Relaxed structures from a DFT study of CH3C(C)CHC adsorbed on Ru(0001) precovered with 11.8 O per nm²

They can include metastable forms and reference structures, such as a clean host or a free molecule. Learned potentials proposed many of the starting structures, and made any amorphous part.

A slab (C5H4O12Ru64), relaxed in rev-vdW-DF2 with the first 32 atoms held:
85
Lattice="10.8425 0 0 -5.4212 9.3898 0 0 0 25" pbc="T T F"
Ru 0 1.565 6
Ru 2.711 1.565 6
Ru 5.421 1.565 6
Ru 8.132 1.565 6
Ru -1.355 3.912 6
Ru 1.355 3.912 6
Ru 4.066 3.912 6
Ru 6.777 3.912 6
Ru -2.711 6.26 6
Ru 0 6.26 6
Ru 2.711 6.26 6
Ru 5.421 6.26 6
Ru -4.066 8.607 6
Ru -1.355 8.607 6
Ru 1.355 8.607 6
Ru 4.066 8.607 6
Ru 1.355 0.783 8.138
Ru 4.066 0.783 8.138
Ru 6.777 0.783 8.138
Ru 9.487 0.783 8.138
Ru 0 3.13 8.138
Ru 2.711 3.13 8.138
Ru 5.421 3.13 8.138
Ru 8.132 3.13 8.138
Ru -1.355 5.477 8.138
Ru 1.355 5.477 8.138
Ru 4.066 5.477 8.138
Ru 6.777 5.477 8.138
Ru -2.711 7.825 8.138
Ru 0 7.825 8.138
Ru 2.711 7.825 8.138
Ru 5.421 7.825 8.138
Ru -0.001 1.561 10.246
Ru 2.706 1.563 10.238
Ru 4.057 3.921 10.243
Ru 5.414 6.218 10.235
Ru 5.414 1.563 10.315
Ru 8.122 1.569 10.252
Ru -1.368 3.924 10.262
Ru 1.351 3.918 10.304
Ru 6.78 3.919 10.258
Ru -2.718 6.264 10.277
Ru -0.016 6.271 10.261
Ru 2.72 6.267 10.254
Ru -4.044 8.626 10.285
Ru -1.362 8.606 10.26
Ru 1.354 8.604 10.263
Ru 4.03 8.623 10.285
Ru 4.093 0.787 12.422
Ru 6.747 0.789 12.427
Ru 2.704 3.136 12.389
Ru 5.421 3.088 12.416
Ru 0.028 3.163 12.415
Ru 1.366 5.453 12.426
Ru 5.42 7.816 12.39
Ru 1.334 0.809 12.463
Ru 9.507 0.788 12.488
Ru 8.104 3.117 12.475
Ru -1.34 5.479 12.473
Ru 4.025 5.459 12.476
Ru 6.79 5.471 12.493
Ru -0.005 7.859 12.495
Ru -2.738 7.848 12.581
Ru 2.74 7.83 12.591
O 2.745 1.61 13.653
O 8.075 1.552 13.685
O 0.039 1.676 13.702
O 4.05 3.839 13.661
O -1.314 3.901 13.668
O 6.722 3.85 13.695
O -2.689 6.229 13.734
O 0.04 6.227 13.671
O 2.666 6.167 13.742
O 5.404 6.247 13.659
O -1.325 8.688 13.741
O 1.318 8.679 13.728
C -4.184 8.605 13.756
C 4.185 8.593 13.758
C -4.734 8.7 15.08
C 4.728 8.698 15.101
H -4.116 8.857 15.969
H 8.642 0.389 16.156
C 3.846 8.88 16.288
H 3.157 8.025 16.377
H 4.429 8.975 17.212

A slab (C5H4O12Ru64), relaxed in rev-vdW-DF2 with the first 32 atoms held:
85
Lattice="10.8425 0 0 -5.4212 9.3898 0 0 0 25" pbc="T T F"
Ru 0 1.565 6
Ru 2.711 1.565 6
Ru 5.421 1.565 6
Ru 8.132 1.565 6
Ru -1.355 3.912 6
Ru 1.355 3.912 6
Ru 4.066 3.912 6
Ru 6.777 3.912 6
Ru -2.711 6.26 6
Ru 0 6.26 6
Ru 2.711 6.26 6
Ru 5.421 6.26 6
Ru -4.066 8.607 6
Ru -1.355 8.607 6
Ru 1.355 8.607 6
Ru 4.066 8.607 6
Ru 1.355 0.783 8.138
Ru 4.066 0.783 8.138
Ru 6.777 0.783 8.138
Ru 9.487 0.783 8.138
Ru 0 3.13 8.138
Ru 2.711 3.13 8.138
Ru 5.421 3.13 8.138
Ru 8.132 3.13 8.138
Ru -1.355 5.477 8.138
Ru 1.355 5.477 8.138
Ru 4.066 5.477 8.138
Ru 6.777 5.477 8.138
Ru -2.711 7.825 8.138
Ru 0 7.825 8.138
Ru 2.711 7.825 8.138
Ru 5.421 7.825 8.138
Ru 4.053 3.908 10.25
Ru 6.779 3.908 10.246
Ru -0.005 1.564 10.271
Ru 2.71 1.576 10.253
Ru 5.412 1.566 10.311
Ru 8.122 1.574 10.252
Ru -1.363 3.912 10.283
Ru 1.354 3.91 10.284
Ru 5.412 6.226 10.26
Ru -2.717 6.269 10.255
Ru -0.008 6.273 10.275
Ru 2.708 6.27 10.257
Ru -4.029 8.628 10.254
Ru -1.359 8.6 10.262
Ru 1.351 8.599 10.261
Ru 4.02 8.625 10.256
Ru 5.424 7.816 12.312
Ru 4.086 0.794 12.425
Ru 6.749 0.793 12.423
Ru 5.417 3.117 12.399
Ru 4.092 5.505 12.418
Ru 6.752 5.507 12.412
Ru 1.347 0.771 12.495
Ru 9.495 0.771 12.495
Ru -0.002 3.13 12.489
Ru 2.735 3.117 12.477
Ru 8.102 3.119 12.476
Ru -1.368 5.492 12.501
Ru 1.362 5.491 12.499
Ru 2.758 7.819 12.546
Ru -0.003 7.854 12.489
Ru -2.766 7.816 12.553
O -0.001 1.584 13.722
O 2.782 1.551 13.699
O 8.058 1.551 13.696
O -1.381 3.904 13.686
O 1.377 3.905 13.686
O 4.135 3.924 13.659
O 6.702 3.923 13.655
O -2.781 6.223 13.734
O 2.775 6.226 13.729
O -0.001 6.288 13.703
C -4.218 8.506 13.747
C 4.213 8.511 13.726
O -1.339 8.674 13.71
O 1.336 8.673 13.708
C -4.749 8.579 15.08
C 4.713 8.59 15.088
H -4.129 8.724 15.969
H 8.619 0.293 16.111
H 3.107 7.931 16.329
C 3.81 8.778 16.256
H 4.373 8.867 17.193

A slab (C5H4O12Ru64), relaxed in rev-vdW-DF2 with the first 32 atoms held:
85
Lattice="10.8425 0 0 -5.4212 9.3898 0 0 0 25" pbc="T T F"
Ru 0 1.565 6
Ru 2.711 1.565 6
Ru 5.421 1.565 6
Ru 8.132 1.565 6
Ru -1.355 3.912 6
Ru 1.355 3.912 6
Ru 4.066 3.912 6
Ru 6.777 3.912 6
Ru -2.711 6.26 6
Ru 0 6.26 6
Ru 2.711 6.26 6
Ru 5.421 6.26 6
Ru -4.066 8.607 6
Ru -1.355 8.607 6
Ru 1.355 8.607 6
Ru 4.066 8.607 6
Ru 1.355 0.783 8.138
Ru 4.066 0.783 8.138
Ru 6.777 0.783 8.138
Ru 9.487 0.783 8.138
Ru 0 3.13 8.138
Ru 2.711 3.13 8.138
Ru 5.421 3.13 8.138
Ru 8.132 3.13 8.138
Ru -1.355 5.477 8.138
Ru 1.355 5.477 8.138
Ru 4.066 5.477 8.138
Ru 6.777 5.477 8.138
Ru -2.711 7.825 8.138
Ru 0 7.825 8.138
Ru 2.711 7.825 8.138
Ru 5.421 7.825 8.138
Ru 4.046 3.908 10.241
Ru 5.42 6.223 10.221
Ru 1.343 8.607 10.237
Ru -0.004 1.569 10.26
Ru 2.709 1.578 10.253
Ru 5.412 1.566 10.308
Ru 8.127 1.571 10.255
Ru -1.364 3.914 10.285
Ru 1.364 3.906 10.259
Ru 6.786 3.917 10.264
Ru -2.721 6.267 10.273
Ru -0.008 6.284 10.263
Ru 2.712 6.278 10.304
Ru -4.042 8.624 10.289
Ru -1.355 8.601 10.264
Ru 4.042 8.625 10.266
Ru 4.09 0.793 12.415
Ru 6.754 0.784 12.423
Ru 5.417 3.098 12.422
Ru 1.39 5.505 12.407
Ru 4.04 5.492 12.412
Ru 5.403 7.795 12.377
Ru 1.338 0.783 12.488
Ru 9.508 0.778 12.492
Ru 0.008 3.143 12.487
Ru 8.103 3.108 12.474
Ru 2.734 3.151 12.46
Ru -1.355 5.503 12.496
Ru 6.801 5.472 12.499
Ru 0.03 7.848 12.479
Ru 2.738 7.817 12.496
Ru -2.738 7.839 12.584
O 8.07 1.54 13.686
O 0.006 1.603 13.727
O 2.778 1.574 13.672
O 6.724 3.842 13.69
O -1.372 3.909 13.677
O 4.089 3.923 13.664
O 1.408 3.982 13.673
O 5.367 6.241 13.655
O 0.082 6.274 13.675
C 4.144 8.523 13.742
O 1.372 8.633 13.706
O -1.296 8.685 13.714
O -2.7 6.244 13.764
C -4.199 8.578 13.756
C 4.692 8.64 15.083
C -4.768 8.651 15.073
H -4.162 8.804 15.97
H 8.603 0.334 16.129
C 3.811 8.829 16.27
H 3.124 7.974 16.374
H 4.395 8.94 17.192

A slab (C5H4O12Ru64), relaxed in rev-vdW-DF2 with the first 32 atoms held:
85
Lattice="10.8425 0 0 -5.4212 9.3898 0 0 0 25" pbc="T T F"
Ru 0 1.565 6
Ru 2.711 1.565 6
Ru 5.421 1.565 6
Ru 8.132 1.565 6
Ru -1.355 3.912 6
Ru 1.355 3.912 6
Ru 4.066 3.912 6
Ru 6.777 3.912 6
Ru -2.711 6.26 6
Ru 0 6.26 6
Ru 2.711 6.26 6
Ru 5.421 6.26 6
Ru -4.066 8.607 6
Ru -1.355 8.607 6
Ru 1.355 8.607 6
Ru 4.066 8.607 6
Ru 1.355 0.783 8.138
Ru 4.066 0.783 8.138
Ru 6.777 0.783 8.138
Ru 9.487 0.783 8.138
Ru 0 3.13 8.138
Ru 2.711 3.13 8.138
Ru 5.421 3.13 8.138
Ru 8.132 3.13 8.138
Ru -1.355 5.477 8.138
Ru 1.355 5.477 8.138
Ru 4.066 5.477 8.138
Ru 6.777 5.477 8.138
Ru -2.711 7.825 8.138
Ru 0 7.825 8.138
Ru 2.711 7.825 8.138
Ru 5.421 7.825 8.138
Ru -0.006 1.58 10.229
Ru 5.443 1.595 10.217
Ru 4.051 8.613 10.243
Ru 2.692 1.583 10.251
Ru 8.128 1.563 10.304
Ru -1.352 3.918 10.264
Ru 1.35 3.913 10.285
Ru 4.067 3.908 10.273
Ru 6.759 3.921 10.264
Ru -2.706 6.252 10.251
Ru -0.009 6.262 10.286
Ru 2.699 6.261 10.281
Ru 5.417 6.251 10.257
Ru -4.064 8.614 10.287
Ru -1.36 8.589 10.256
Ru 1.353 8.604 10.261
Ru 1.36 0.744 12.403
Ru 4.058 0.768 12.386
Ru 6.804 0.788 12.416
Ru 9.49 0.788 12.404
Ru 8.132 3.086 12.418
Ru -2.739 7.848 12.403
Ru 5.447 7.833 12.404
Ru -0.023 3.106 12.487
Ru 5.431 3.127 12.471
Ru -1.355 5.477 12.517
Ru 1.342 5.478 12.507
Ru 4.066 5.472 12.495
Ru 6.775 5.51 12.48
Ru 2.705 7.859 12.477
Ru 2.713 3.089 12.568
Ru -0.024 7.839 12.587
O 5.464 1.546 13.65
C 2.739 1.425 13.725
O -0.013 1.495 13.678
O -1.412 3.832 13.699
O 1.319 3.894 13.725
O 4.101 3.907 13.732
O 6.822 3.869 13.669
O -2.74 6.326 13.697
O 2.712 6.283 13.683
O 5.442 6.327 13.694
C -1.446 8.694 13.743
O 1.407 8.694 13.728
O 4.114 8.657 13.656
O -0.008 6.236 13.762
C 2.857 0.893 15.065
C -1.866 9.085 15.056
H -1.726 8.456 15.939
H 1.121 1.643 16.049
C 2.204 1.545 16.234
H 2.595 2.568 16.359
H 2.367 0.976 17.157
